Relaxed point defects in CaHfB2O6 (R-3)

Each is one defect in a periodic cell, named by the atoms that it adds and removes. Nearby atoms may have rearranged, and its site needn't be the most stable one. Unless it was free, the lattice is the bulk crystal's, which may come from another functional.

Ru in place of one Ca atom (B16Ca7Hf8O48Ru, charge -4), loosely relaxed in r2SCAN:
80
Lattice="-4.9243 -8.5291 0 -9.8485 0 0 -4.9243 -2.843 -10.7033" pbc="T T T"
Ca -12.423 -6.953 -10.688
Ca -14.662 -11.32 -10.624
Ru -13.802 -3.994 -10.543
B -14.862 -5.614 -9.504
O -6.462 -5.613 -9.444
O -13.653 -9.643 -9.276
O -16.363 -8.707 -9.283
O -14.252 -6.9 -9.263
B -17.128 -9.853 -9.173
B -12.288 -9.877 -9.241
O -11.439 -8.793 -9.237
O -9.219 -6.949 -9.215
B -9.814 -5.703 -9.169
O -9.049 -4.566 -9.214
O -6.933 -2.637 -9.21
O -8.631 -9.74 -9.089
O -11.174 -5.632 -9.102
O -11.556 -2.527 -9.131
O -14.363 -4.549 -8.695
Hf -12.41 -4.225 -8.23
Hf -7.279 -4.283 -8.123
Hf -9.8 -8.528 -8.007
Hf -14.752 -8.401 -8.029
O -8.517 -3.003 -6.903
B -9.877 -2.796 -6.874
O -10.404 -10.069 -6.768
O -15.281 -10.018 -6.789
O -13.078 -8.186 -6.8
O -15.843 -7.143 -6.775
B -12.253 -7.07 -6.781
B -7.38 -7.055 -6.765
O -12.795 -5.819 -6.766
O -7.974 -5.813 -6.803
O -10.749 -3.847 -6.839
B -4.966 -2.825 -6.755
O -8.142 -8.202 -6.733
O -10.886 -7.257 -6.736
O -5.859 -3.872 -6.681
O -13.46 -3.026 -6.739
Ca -9.953 -5.539 -5.376
Ca -7.457 -1.499 -5.42
Ca -14.687 -5.55 -5.344
Ca -12.28 -1.572 -5.325
O -6.443 -3.256 -4.158
B -14.831 -8.54 -3.958
O -6.35 -8.39 -3.993
O -6.866 -5.567 -3.969
B -7.364 -4.283 -4.026
O -8.719 -4.063 -4.009
O -9.349 -1.268 -3.981
B -9.891 -8.55 -3.913
O -11.274 -8.46 -3.907
O -14.014 -7.427 -3.945
O -9.126 -7.406 -3.94
O -11.391 -3.264 -3.876
O -4.392 -1.273 -3.879
O -11.841 -5.603 -3.838
B -12.296 -4.29 -3.793
O -3.811 -4.059 -3.773
Hf -7.415 -7.142 -2.716
Hf -12.395 -7.248 -2.639
Hf -9.687 -2.772 -2.556
Hf -5.135 -2.815 -2.597
O -7.681 -2.795 -1.976
O -11.057 -1.599 -1.711
O -12.981 -8.883 -1.6
O -5.83 -6.749 -1.585
B -2.542 -1.446 -1.573
O -8.017 -8.703 -1.52
O -8.528 -5.897 -1.477
B -9.89 -5.718 -1.483
O -10.384 -4.437 -1.489
O -3.369 -2.543 -1.486
O -10.738 -6.811 -1.434
O -13.447 -5.935 -1.432
B -4.96 -5.725 -1.449
O -5.436 -4.426 -1.355
B -7.348 -1.595 -1.201
O -5.903 -1.478 -1.25
Ca -2.537 -4.281 -0.106

Ru in place of one Ca atom (B16Ca7Hf8O48Ru, charge -3, atomic moments summing to 1 μB), relaxed in r2SCAN:
80
Lattice="-4.9243 -8.5291 0 -9.8485 0 0 -4.9243 -2.843 -10.7033" pbc="T T T"
Ca -7.571 -7.167 -10.673
Ca -9.818 -2.878 -10.696
Ca -12.285 -7.1 -10.649
O -8.507 -9.407 -9.56
B -17.033 -9.775 -9.372
O -11.545 -8.858 -9.251
O -16.193 -8.714 -9.345
O -14.216 -7.051 -9.278
O -11.319 -5.43 -9.268
O -11.642 -2.529 -9.257
B -12.328 -9.985 -9.249
O -13.698 -9.84 -9.242
O -9.448 -6.93 -9.229
B -14.886 -5.853 -9.243
B -9.964 -5.659 -9.206
O -6.405 -5.714 -9.236
O -14.104 -4.756 -9.177
O -9.092 -4.579 -9.22
O -6.896 -2.727 -9.233
Ru -4.522 -2.678 -9.231
Hf -9.815 -8.717 -8.063
Hf -14.693 -8.548 -7.956
Hf -7.391 -4.301 -8.025
Hf -12.487 -4.105 -8.04
B -4.83 -2.779 -7.075
O -8.088 -8.276 -6.907
O -15.338 -10.103 -6.761
O -13.044 -8.258 -6.79
O -10.883 -7.275 -6.842
O -15.798 -7.227 -6.777
B -12.24 -7.114 -6.839
B -7.33 -7.134 -6.827
O -12.845 -5.883 -6.844
O -7.927 -5.891 -6.775
O -10.718 -3.938 -6.826
O -5.833 -3.876 -6.835
O -8.52 -3.03 -6.788
B -9.89 -2.859 -6.805
O -10.269 -10.032 -6.552
O -13.412 -3.2 -6.428
Ca -9.883 -5.672 -5.425
Ca -4.849 -5.488 -5.425
Ca -7.318 -1.498 -5.375
Ca -2.553 -1.456 -5.344
O -13.98 -7.412 -3.973
O -9.031 -7.41 -3.966
B -14.785 -8.531 -3.934
B -9.847 -8.515 -3.898
O -11.214 -8.381 -3.936
O -6.31 -8.398 -3.931
O -11.768 -5.543 -3.945
O -6.833 -5.525 -3.934
B -12.3 -4.277 -3.867
B -7.397 -4.273 -3.888
O -8.76 -4.109 -3.913
O -11.484 -3.172 -3.906
O -9.292 -1.261 -3.923
O -3.817 -4.116 -3.766
O -6.567 -3.165 -3.844
O -4.359 -1.242 -3.792
Hf -12.36 -7.147 -2.702
Hf -7.366 -7.117 -2.686
Hf -9.858 -2.811 -2.647
Hf -4.929 -2.833 -2.614
O -5.781 -6.73 -1.557
O -13.416 -5.824 -1.558
O -12.828 -8.706 -1.542
O -7.952 -8.671 -1.461
O -10.684 -6.81 -1.487
O -8.505 -5.838 -1.475
B -9.878 -5.688 -1.481
B -4.934 -5.68 -1.496
O -10.44 -4.431 -1.468
O -10.993 -1.619 -1.536
O -5.448 -4.397 -1.373
O -8.199 -2.557 -1.437
O -6.027 -1.6 -1.384
B -7.401 -1.432 -1.445
B -2.474 -1.407 -1.44
O -3.333 -2.494 -1.349

Ru in place of one Ca atom (B16Ca7Hf8O48Ru, charge -1, atomic moments summing to 1 μB), loosely relaxed in r2SCAN:
80
Lattice="-4.9243 -8.5291 0 -9.8485 0 0 -4.9243 -2.843 -10.7033" pbc="T T T"
B -17.224 -9.825 -9.352
O -8.684 -9.375 -9.383
O -16.217 -8.948 -9.369
Ru -14.318 -2.802 -9.403
O -12.133 -2.671 -9.376
B -12.192 -9.991 -9.26
O -11.475 -8.819 -9.262
O -14.251 -7.1 -9.316
B -14.885 -5.885 -9.269
O -11.275 -5.397 -9.253
O -13.569 -9.94 -9.22
O -9.363 -6.807 -9.179
O -6.392 -5.703 -9.244
B -9.905 -5.549 -9.215
O -14.046 -4.81 -9.219
O -9.072 -4.446 -9.239
O -6.631 -2.699 -9.224
Hf -14.665 -8.62 -8.013
Hf -9.897 -8.431 -7.981
Hf -7.37 -4.293 -8.044
Hf -12.454 -4.275 -7.949
B -4.871 -2.805 -7.018
O -15.346 -10.191 -6.863
O -10.349 -10.041 -6.793
O -13.053 -8.279 -6.791
O -8.164 -8.215 -6.845
O -15.796 -7.332 -6.83
O -10.947 -7.167 -6.765
B -12.322 -7.107 -6.765
B -7.312 -7.136 -6.83
O -12.96 -5.889 -6.786
O -7.826 -5.856 -6.774
O -10.705 -4.022 -6.843
O -5.759 -3.907 -6.84
O -8.506 -3.087 -6.779
B -9.875 -2.929 -6.834
O -13.367 -3.017 -6.609
Ca -7.389 -9.935 -5.311
Ca -9.776 -5.653 -5.308
Ca -5.002 -5.608 -5.325
Ca -7.34 -1.515 -5.328
O -11.212 -8.393 -3.969
O -13.969 -7.399 -3.983
O -11.737 -5.531 -3.964
O -9.319 -1.247 -3.953
B -14.784 -8.508 -3.93
B -9.845 -8.533 -3.911
O -6.306 -8.351 -3.917
O -9.026 -7.43 -3.925
O -6.893 -5.531 -3.889
B -12.295 -4.276 -3.905
B -7.411 -4.259 -3.853
O -8.767 -4.058 -3.887
O -11.494 -3.156 -3.916
O -6.546 -3.181 -3.857
O -4.365 -1.27 -3.868
O -3.821 -4.134 -3.849
Hf -12.338 -7.133 -2.726
Hf -7.385 -7.131 -2.623
Hf -9.883 -2.771 -2.632
Hf -4.896 -2.842 -2.634
O -12.787 -8.703 -1.573
O -10.681 -6.772 -1.507
O -5.782 -6.735 -1.512
O -13.4 -5.856 -1.515
B -9.875 -5.652 -1.478
B -4.919 -5.695 -1.468
O -10.442 -4.397 -1.45
O -8.201 -2.543 -1.458
O -10.997 -1.565 -1.497
B -7.38 -1.435 -1.477
O -8.006 -8.677 -1.402
O -8.505 -5.808 -1.443
O -5.413 -4.401 -1.372
O -3.309 -2.517 -1.366
O -6.007 -1.623 -1.397
B -2.489 -1.399 -1.409
Ca -9.934 -8.477 -0.041
Ca -2.59 -4.319 -0.027
Ca -7.358 -4.232 -0.025

Ru in place of one Ca atom (B16Ca7Hf8O48Ru, charge +1, atomic moments summing to 1 μB), loosely relaxed in r2SCAN:
80
Lattice="-4.9243 -8.5291 0 -9.8485 0 0 -4.9243 -2.843 -10.7033" pbc="T T T"
Ca -7.388 -7.108 -10.7
O -8.828 -9.914 -9.445
O -14.021 -4.454 -9.445
O -6.696 -2.688 -9.443
B -17.272 -10.005 -9.337
B -12.243 -9.955 -9.337
O -13.617 -9.849 -9.256
O -16.493 -8.868 -9.256
O -11.479 -8.822 -9.286
O -9.303 -6.952 -9.279
O -14.207 -6.868 -9.256
B -9.848 -5.685 -9.269
B -14.802 -5.624 -9.338
O -11.218 -5.525 -9.28
O -6.316 -5.527 -9.289
O -9.023 -4.579 -9.28
O -11.75 -2.705 -9.287
Hf -14.775 -8.529 -8.063
Hf -9.848 -8.53 -8.062
Hf -12.309 -4.26 -8.064
Hf -7.384 -4.266 -8.061
O -10.412 -10.115 -6.853
O -5.728 -3.96 -6.854
O -13.402 -2.982 -6.853
B -4.923 -2.843 -6.856
O -15.306 -10.101 -6.831
O -13.145 -8.203 -6.831
O -8.217 -8.214 -6.832
O -15.867 -7.28 -6.831
O -10.944 -7.278 -6.844
B -12.315 -7.105 -6.847
B -7.385 -7.112 -6.847
O -12.853 -5.832 -6.832
O -7.92 -5.837 -6.845
O -10.68 -3.94 -6.845
O -8.474 -3.009 -6.833
B -9.844 -2.839 -6.847
Ca -7.385 -9.946 -5.355
Ca -9.845 -5.686 -5.355
Ca -4.928 -5.689 -5.352
Ca -7.388 -1.421 -5.35
B -14.774 -8.528 -3.851
B -9.853 -8.533 -3.859
O -11.223 -8.362 -3.875
O -6.295 -8.389 -3.855
O -13.968 -7.41 -3.853
O -9.017 -7.431 -3.861
O -11.777 -5.533 -3.862
O -6.844 -5.537 -3.875
B -12.312 -4.258 -3.86
B -7.382 -4.265 -3.861
O -8.754 -4.092 -3.863
O -3.83 -4.088 -3.877
O -11.48 -3.156 -3.875
O -6.552 -3.167 -3.878
O -9.285 -1.255 -3.855
O -4.391 -1.271 -3.876
Hf -12.318 -7.111 -2.648
Hf -7.383 -7.111 -2.65
Hf -9.842 -2.835 -2.649
Hf -4.929 -2.84 -2.643
O -5.489 -4.502 -1.453
O -3.203 -2.503 -1.454
O -6.08 -1.522 -1.452
O -7.948 -8.666 -1.421
O -10.674 -6.791 -1.43
O -13.38 -5.842 -1.42
O -8.479 -5.847 -1.428
B -9.849 -5.685 -1.439
B -4.894 -5.747 -1.37
O -10.395 -4.418 -1.43
O -8.218 -2.549 -1.421
B -7.454 -1.417 -1.371
B -2.424 -1.365 -1.371
O -13.002 -8.684 -1.264
O -5.677 -6.916 -1.264
O -10.87 -1.459 -1.264
Ru -4.925 -8.527 -0.003
Ca -7.384 -4.263 -0.003
Ca -4.927 -0.001 -0.001

Ru in place of one Ca atom (B16Ca7Hf8O48Ru, charge +3, atomic moments summing to 2.9 μB), loosely relaxed in r2SCAN:
80
Lattice="-4.9243 -8.5291 0 -9.8485 0 0 -4.9243 -2.843 -10.7033" pbc="T T T"
O -8.856 -10.019 -9.549
O -14.103 -4.376 -9.548
O -6.588 -2.659 -9.548
B -17.266 -10.053 -9.381
B -12.205 -9.926 -9.381
B -14.849 -5.607 -9.381
O -13.567 -9.879 -9.265
O -16.543 -8.898 -9.265
O -11.445 -8.805 -9.307
O -9.294 -6.953 -9.272
O -14.21 -6.811 -9.264
B -9.848 -5.686 -9.271
O -11.222 -5.531 -9.274
O -6.35 -5.507 -9.306
O -9.027 -4.573 -9.274
O -11.751 -2.743 -9.306
Hf -14.772 -8.529 -8.077
Hf -9.874 -8.484 -8.017
Hf -12.258 -4.263 -8.018
Hf -7.413 -4.309 -8.015
O -15.299 -10.093 -6.858
O -10.418 -10.117 -6.889
O -13.154 -8.201 -6.857
O -15.864 -7.29 -6.856
O -5.722 -3.964 -6.89
O -13.4 -2.975 -6.888
B -4.923 -2.843 -6.888
O -8.219 -8.223 -6.822
O -10.956 -7.271 -6.829
B -12.335 -7.1 -6.847
B -7.378 -7.133 -6.847
O -7.921 -5.853 -6.829
O -12.859 -5.827 -6.822
O -10.667 -3.933 -6.83
O -8.466 -3.007 -6.824
B -9.83 -2.824 -6.848
Ca -9.848 -5.685 -5.352
Ca -4.926 -5.685 -5.352
Ca -7.387 -1.422 -5.353
Ca -2.462 -1.421 -5.353
B -9.867 -8.547 -3.859
O -11.231 -8.363 -3.884
O -9.03 -7.438 -3.876
O -11.777 -5.517 -3.878
O -6.838 -5.543 -3.884
B -7.361 -4.27 -3.859
B -12.319 -4.237 -3.859
O -8.74 -4.099 -3.878
O -11.478 -3.148 -3.883
B -14.774 -8.527 -3.819
O -6.296 -8.395 -3.819
O -13.973 -7.406 -3.817
O -3.833 -4.08 -3.85
O -6.543 -3.168 -3.849
O -9.279 -1.252 -3.818
O -4.398 -1.278 -3.849
Hf -12.284 -7.06 -2.693
Hf -7.438 -7.105 -2.695
Hf -9.823 -2.887 -2.693
Hf -4.926 -2.843 -2.634
O -7.947 -8.627 -1.403
O -10.669 -6.799 -1.436
O -13.348 -5.864 -1.402
O -8.475 -5.84 -1.435
B -9.849 -5.686 -1.437
O -5.487 -4.56 -1.445
O -10.403 -4.418 -1.437
O -8.252 -2.565 -1.403
O -3.155 -2.472 -1.445
O -6.13 -1.493 -1.445
B -4.85 -5.765 -1.327
B -7.492 -1.444 -1.328
B -2.431 -1.317 -1.328
O -13.11 -8.712 -1.161
O -5.596 -6.996 -1.161
O -10.842 -1.351 -1.161
Ca -7.386 -4.264 -0.001
Ca -2.462 -4.265 -0.001
Ca -4.927 0 0
Ru 0.001 0.001 -0.001

Ru in place of one Ca atom (B16Ca7Hf8O48Ru, charge +3, atomic moments summing to 2.9 μB), relaxed in HSE06:
80
Lattice="-4.9243 -8.5291 0 -9.8485 0 0 -4.9243 -2.843 -10.7033" pbc="T T T"
O -8.855 -10.04 -9.565
O -14.118 -4.367 -9.566
O -6.572 -2.647 -9.566
B -17.269 -10.064 -9.389
B -12.195 -9.922 -9.39
B -14.856 -5.598 -9.39
O -13.554 -9.875 -9.272
O -16.548 -8.911 -9.272
O -11.442 -8.8 -9.308
O -9.297 -6.949 -9.264
O -14.218 -6.799 -9.273
B -9.848 -5.685 -9.26
O -11.219 -5.531 -9.264
O -6.355 -5.506 -9.307
O -9.03 -4.575 -9.264
O -11.75 -2.748 -9.306
Hf -14.772 -8.528 -8.089
Hf -9.88 -8.48 -8.013
Hf -12.253 -4.26 -8.012
Hf -7.413 -4.316 -8.012
O -15.29 -10.092 -6.872
O -10.41 -10.118 -6.889
O -13.158 -8.196 -6.871
O -15.867 -7.297 -6.87
B -12.339 -7.1 -6.858
B -7.377 -7.137 -6.858
O -5.728 -3.957 -6.89
O -13.405 -2.982 -6.888
B -9.827 -2.821 -6.859
B -4.924 -2.843 -6.893
O -8.218 -8.221 -6.831
O -10.963 -7.276 -6.832
O -7.912 -5.857 -6.832
O -12.857 -5.829 -6.83
O -10.667 -3.924 -6.833
O -8.467 -3.007 -6.831
Ca -7.386 -9.95 -5.353
Ca -12.312 -9.949 -5.353
Ca -14.772 -5.686 -5.353
Ca -9.849 -5.686 -5.354
O -11.23 -8.364 -3.876
O -9.03 -7.447 -3.874
O -11.785 -5.514 -3.875
O -6.841 -5.542 -3.878
O -8.734 -4.094 -3.876
O -11.479 -3.149 -3.876
B -9.871 -8.55 -3.848
B -14.774 -8.528 -3.814
O -6.293 -8.388 -3.819
O -13.97 -7.413 -3.817
B -7.359 -4.271 -3.849
B -12.32 -4.234 -3.849
O -3.83 -4.073 -3.837
O -6.539 -3.175 -3.836
O -9.288 -1.253 -3.818
O -4.407 -1.28 -3.836
Hf -12.286 -7.055 -2.697
Hf -7.445 -7.11 -2.696
Hf -9.817 -2.889 -2.695
Hf -4.925 -2.843 -2.618
O -7.946 -8.622 -1.402
O -10.668 -6.795 -1.445
O -13.342 -5.864 -1.402
O -8.478 -5.84 -1.444
B -9.849 -5.685 -1.448
O -5.479 -4.572 -1.436
O -10.4 -4.421 -1.444
O -8.255 -2.57 -1.401
O -3.149 -2.46 -1.437
O -6.143 -1.496 -1.436
B -4.841 -5.773 -1.319
B -7.502 -1.449 -1.319
B -2.428 -1.307 -1.319
O -13.125 -8.724 -1.144
O -5.579 -7.004 -1.143
O -10.842 -1.33 -1.144
Ru -4.923 -8.526 -0.002
Ca -7.386 -4.263 -0.002
Ca -2.463 -4.263 -0.002
Ca -4.924 -0.001 -0.003

Ru in place of one Ca atom (B16Ca7Hf8O48Ru, charge +2, atomic moments summing to 1.9 μB), loosely relaxed in HSE06:
80
Lattice="-4.9243 -8.5291 0 -9.8485 0 0 -4.9243 -2.843 -10.7033" pbc="T T T"
O -8.846 -9.962 -9.501
O -14.071 -4.401 -9.509
O -6.59 -2.66 -9.519
B -17.281 -10.031 -9.36
B -12.201 -9.941 -9.372
B -14.829 -5.599 -9.369
O -13.565 -9.879 -9.263
O -16.521 -8.891 -9.261
O -11.454 -8.809 -9.302
O -9.3 -6.944 -9.27
O -14.213 -6.822 -9.267
B -9.846 -5.68 -9.265
O -11.213 -5.519 -9.279
O -6.336 -5.512 -9.298
O -9.022 -4.575 -9.271
O -11.76 -2.723 -9.304
Hf -14.767 -8.531 -8.086
Hf -9.852 -8.509 -8.046
Hf -12.289 -4.258 -8.049
Hf -7.39 -4.29 -8.038
O -15.291 -10.097 -6.861
O -10.405 -10.112 -6.871
O -13.147 -8.198 -6.862
O -15.861 -7.292 -6.859
O -10.95 -7.279 -6.851
B -12.321 -7.103 -6.866
B -7.372 -7.124 -6.861
O -5.726 -3.952 -6.87
O -10.678 -3.929 -6.851
O -13.403 -2.982 -6.87
B -9.836 -2.832 -6.864
B -4.921 -2.838 -6.875
O -8.213 -8.21 -6.837
O -12.849 -5.832 -6.842
O -7.902 -5.844 -6.843
O -8.473 -3.017 -6.835
Ca -7.385 -9.949 -5.353
Ca -9.848 -5.685 -5.354
Ca -4.925 -5.686 -5.352
Ca -7.387 -1.422 -5.353
O -11.224 -8.354 -3.874
O -9.019 -7.442 -3.856
O -11.795 -5.525 -3.865
O -6.849 -5.538 -3.865
O -8.747 -4.093 -3.856
O -11.484 -3.159 -3.871
B -14.776 -8.532 -3.832
B -9.861 -8.539 -3.845
O -6.294 -8.389 -3.838
O -13.97 -7.418 -3.838
B -7.376 -4.267 -3.841
B -12.325 -4.246 -3.847
O -3.836 -4.077 -3.849
O -6.55 -3.172 -3.846
O -9.291 -1.257 -3.837
O -4.406 -1.274 -3.847
Hf -12.31 -7.082 -2.672
Hf -7.404 -7.114 -2.66
Hf -9.842 -2.859 -2.663
Hf -4.933 -2.841 -2.62
O -7.937 -8.647 -1.405
O -10.676 -6.797 -1.438
O -13.362 -5.858 -1.408
O -8.485 -5.852 -1.428
B -9.852 -5.692 -1.443
O -5.484 -4.548 -1.439
O -10.399 -4.427 -1.438
O -8.243 -2.562 -1.405
O -3.176 -2.48 -1.448
O -6.132 -1.491 -1.446
B -4.869 -5.772 -1.339
B -7.496 -1.43 -1.336
B -2.416 -1.339 -1.348
O -13.106 -8.71 -1.188
O -5.626 -6.97 -1.196
O -10.851 -1.41 -1.208
Ca -7.386 -4.262 -0.004
Ca -2.463 -4.262 -0.001
Ru -9.848 -0.001 -0.004
Ca -4.924 0 -0.002

Ru in place of one Ca atom (B16Ca7Hf8O48Ru, charge +1, atomic moments summing to 1 μB), loosely relaxed in HSE06:
80
Lattice="-4.9243 -8.5291 0 -9.8485 0 0 -4.9243 -2.843 -10.7033" pbc="T T T"
O -8.83 -9.929 -9.456
O -14.032 -4.444 -9.457
O -6.682 -2.681 -9.454
B -17.279 -10.013 -9.342
B -12.234 -9.956 -9.341
O -13.606 -9.851 -9.258
O -16.503 -8.877 -9.257
O -11.475 -8.823 -9.288
O -9.308 -6.951 -9.276
O -14.211 -6.856 -9.259
B -9.848 -5.685 -9.264
B -14.805 -5.615 -9.343
O -11.214 -5.521 -9.277
O -6.316 -5.523 -9.291
O -9.022 -4.584 -9.277
O -11.754 -2.708 -9.289
Hf -14.773 -8.528 -8.077
Hf -9.848 -8.536 -8.066
Hf -12.316 -4.26 -8.065
Hf -7.379 -4.261 -8.066
O -10.405 -10.115 -6.854
O -10.949 -7.287 -6.853
B -12.317 -7.108 -6.86
B -7.382 -7.112 -6.86
O -7.911 -5.838 -6.853
O -5.731 -3.954 -6.856
O -10.684 -3.932 -6.854
O -13.405 -2.986 -6.855
B -9.845 -2.836 -6.861
B -4.923 -2.842 -6.862
O -15.3 -10.098 -6.844
O -13.148 -8.201 -6.844
O -8.217 -8.207 -6.842
O -15.868 -7.286 -6.842
O -12.847 -5.837 -6.842
O -8.479 -3.011 -6.842
Ca -9.849 -5.685 -5.354
Ca -4.924 -5.683 -5.354
Ca -7.385 -1.421 -5.353
Ca -2.463 -1.422 -5.353
O -11.218 -8.358 -3.865
O -6.292 -8.384 -3.854
O -13.967 -7.417 -3.853
O -9.014 -7.438 -3.854
O -11.786 -5.533 -3.855
O -6.851 -5.534 -3.866
O -8.749 -4.084 -3.856
O -3.829 -4.085 -3.865
O -11.48 -3.164 -3.866
O -6.55 -3.17 -3.864
O -9.293 -1.255 -3.854
O -4.397 -1.271 -3.864
B -14.774 -8.528 -3.847
B -9.852 -8.534 -3.846
B -12.315 -4.259 -3.847
B -7.381 -4.262 -3.847
Hf -12.318 -7.11 -2.642
Hf -7.382 -7.111 -2.641
Hf -9.848 -2.836 -2.641
Hf -4.925 -2.842 -2.631
O -3.193 -2.493 -1.451
O -7.943 -8.663 -1.419
O -10.674 -6.787 -1.43
O -13.38 -5.848 -1.418
O -8.483 -5.849 -1.43
B -4.892 -5.756 -1.365
B -9.849 -5.686 -1.444
O -5.486 -4.515 -1.449
O -10.39 -4.42 -1.431
O -8.223 -2.548 -1.42
O -6.092 -1.519 -1.449
B -7.464 -1.415 -1.366
B -2.417 -1.358 -1.366
O -13.016 -8.689 -1.253
O -5.665 -6.926 -1.251
O -10.866 -1.442 -1.252
Ca -9.848 -8.528 -0.004
Ru -4.927 -8.527 -0.002
Ca -7.386 -4.264 -0.004
Ca -2.463 -4.264 -0.004

Ru in place of one Ca atom (B16Ca7Hf8O48Ru), loosely relaxed in HSE06:
80
Lattice="-4.9243 -8.5291 0 -9.8485 0 0 -4.9243 -2.843 -10.7033" pbc="T T T"
O -8.798 -9.87 -9.39
O -13.999 -4.503 -9.389
O -6.752 -2.682 -9.387
B -17.266 -9.984 -9.31
B -12.267 -9.957 -9.309
O -13.641 -9.826 -9.257
O -16.465 -8.859 -9.256
O -11.499 -8.824 -9.27
O -9.313 -6.952 -9.276
O -14.216 -6.899 -9.257
B -9.849 -5.685 -9.259
B -14.788 -5.642 -9.31
O -11.213 -5.517 -9.276
O -6.306 -5.541 -9.272
O -9.022 -4.587 -9.276
O -11.745 -2.688 -9.272
Hf -9.843 -8.554 -8.076
Hf -14.774 -8.527 -8.055
Hf -12.335 -4.255 -8.077
Hf -7.366 -4.248 -8.077
O -15.302 -10.103 -6.821
O -10.405 -10.115 -6.836
O -13.143 -8.203 -6.821
O -8.214 -8.206 -6.838
O -15.87 -7.28 -6.82
O -10.944 -7.285 -6.843
B -12.308 -7.109 -6.848
B -7.386 -7.104 -6.848
O -12.847 -5.84 -6.838
O -7.914 -5.834 -6.844
O -5.731 -3.953 -6.836
O -10.683 -3.937 -6.844
O -13.405 -2.987 -6.836
O -8.48 -3.011 -6.839
B -9.848 -2.844 -6.849
B -4.923 -2.842 -6.85
Ca -12.311 -9.95 -5.352
Ca -7.387 -9.949 -5.354
Ca -9.848 -5.686 -5.354
Ca -4.924 -5.686 -5.353
B -14.774 -8.528 -3.856
B -9.848 -8.527 -3.857
O -11.216 -8.36 -3.867
O -6.291 -8.383 -3.869
O -13.966 -7.417 -3.869
O -9.014 -7.433 -3.862
O -11.783 -5.536 -3.862
O -6.851 -5.532 -3.867
B -12.312 -4.266 -3.858
B -7.389 -4.263 -3.858
O -8.753 -4.086 -3.863
O -3.828 -4.09 -3.885
O -11.483 -3.165 -3.868
O -6.555 -3.169 -3.885
O -9.293 -1.255 -3.869
O -4.395 -1.268 -3.885
Hf -4.924 -2.842 -2.655
Hf -12.331 -7.125 -2.633
Hf -7.363 -7.117 -2.633
Hf -9.853 -2.816 -2.633
B -9.849 -5.686 -1.451
O -5.48 -4.471 -1.453
O -3.232 -2.511 -1.454
O -6.055 -1.545 -1.453
O -7.952 -8.683 -1.438
O -10.676 -6.784 -1.434
O -8.484 -5.853 -1.434
O -13.392 -5.829 -1.438
B -4.909 -5.728 -1.399
O -10.385 -4.419 -1.435
O -8.198 -2.546 -1.439
B -7.429 -1.413 -1.4
B -2.431 -1.387 -1.4
O -12.946 -8.688 -1.323
O -5.699 -6.867 -1.321
O -10.899 -1.502 -1.321
Ca -9.849 -8.529 -0.002
Ca -7.387 -4.263 0
Ca -2.462 -4.264 0
Ru -0.001 0 -0.003

Ru in place of one Ca atom (B16Ca7Hf8O48Ru, charge -1, atomic moments summing to 1 μB), relaxed in HSE06:
80
Lattice="-4.9243 -8.5291 0 -9.8485 0 0 -4.9243 -2.843 -10.7033" pbc="T T T"
O -16.231 -8.949 -9.355
Ru -14.307 -2.82 -9.411
O -12.137 -2.671 -9.374
B -17.234 -9.83 -9.334
O -8.694 -9.397 -9.342
O -14.268 -7.106 -9.319
B -14.885 -5.886 -9.258
B -12.191 -9.992 -9.243
O -13.567 -9.932 -9.214
O -11.478 -8.82 -9.245
O -9.361 -6.815 -9.177
O -6.388 -5.698 -9.238
B -9.901 -5.558 -9.209
O -11.266 -5.405 -9.243
O -14.046 -4.819 -9.198
O -9.065 -4.461 -9.234
O -6.629 -2.692 -9.207
Hf -14.677 -8.623 -8.015
Hf -9.897 -8.427 -7.973
Hf -12.45 -4.274 -7.957
Hf -7.363 -4.283 -8.041
B -4.872 -2.812 -6.989
O -15.343 -10.187 -6.864
O -10.341 -10.051 -6.806
O -13.067 -8.267 -6.792
O -8.176 -8.199 -6.826
O -15.807 -7.335 -6.837
O -10.96 -7.173 -6.755
B -12.332 -7.104 -6.767
B -7.318 -7.129 -6.829
O -12.958 -5.886 -6.789
O -7.827 -5.851 -6.779
O -10.703 -4.012 -6.848
O -5.751 -3.906 -6.828
O -8.508 -3.081 -6.786
B -9.874 -2.922 -6.839
O -13.371 -3.018 -6.612
Ca -7.391 -9.938 -5.313
Ca -9.787 -5.652 -5.302
Ca -4.996 -5.618 -5.324
Ca -7.342 -1.501 -5.33
O -11.209 -8.381 -3.964
O -13.969 -7.405 -3.973
O -11.744 -5.531 -3.958
O -9.321 -1.246 -3.953
B -14.784 -8.51 -3.926
B -9.847 -8.526 -3.906
O -6.301 -8.349 -3.918
O -9.027 -7.427 -3.918
O -6.893 -5.527 -3.894
B -12.297 -4.276 -3.903
B -7.408 -4.258 -3.861
O -8.761 -4.059 -3.894
O -3.818 -4.129 -3.852
O -11.491 -3.164 -3.919
O -6.548 -3.18 -3.866
O -4.372 -1.261 -3.871
Hf -12.342 -7.127 -2.719
Hf -7.377 -7.127 -2.628
Hf -9.877 -2.774 -2.643
Hf -4.9 -2.844 -2.644
O -12.774 -8.708 -1.593
O -10.683 -6.77 -1.503
O -5.786 -6.715 -1.527
O -13.404 -5.851 -1.505
B -9.874 -5.658 -1.486
B -4.92 -5.683 -1.472
O -10.432 -4.403 -1.466
O -8.192 -2.541 -1.469
O -11.003 -1.585 -1.52
B -7.372 -1.437 -1.489
O -7.995 -8.683 -1.421
O -8.509 -5.819 -1.45
O -5.414 -4.393 -1.38
O -3.315 -2.513 -1.379
O -6.004 -1.624 -1.405
B -2.489 -1.405 -1.43
Ca -9.908 -8.487 -0.05
Ca -2.574 -4.304 -0.034
Ca -7.364 -4.238 -0.027
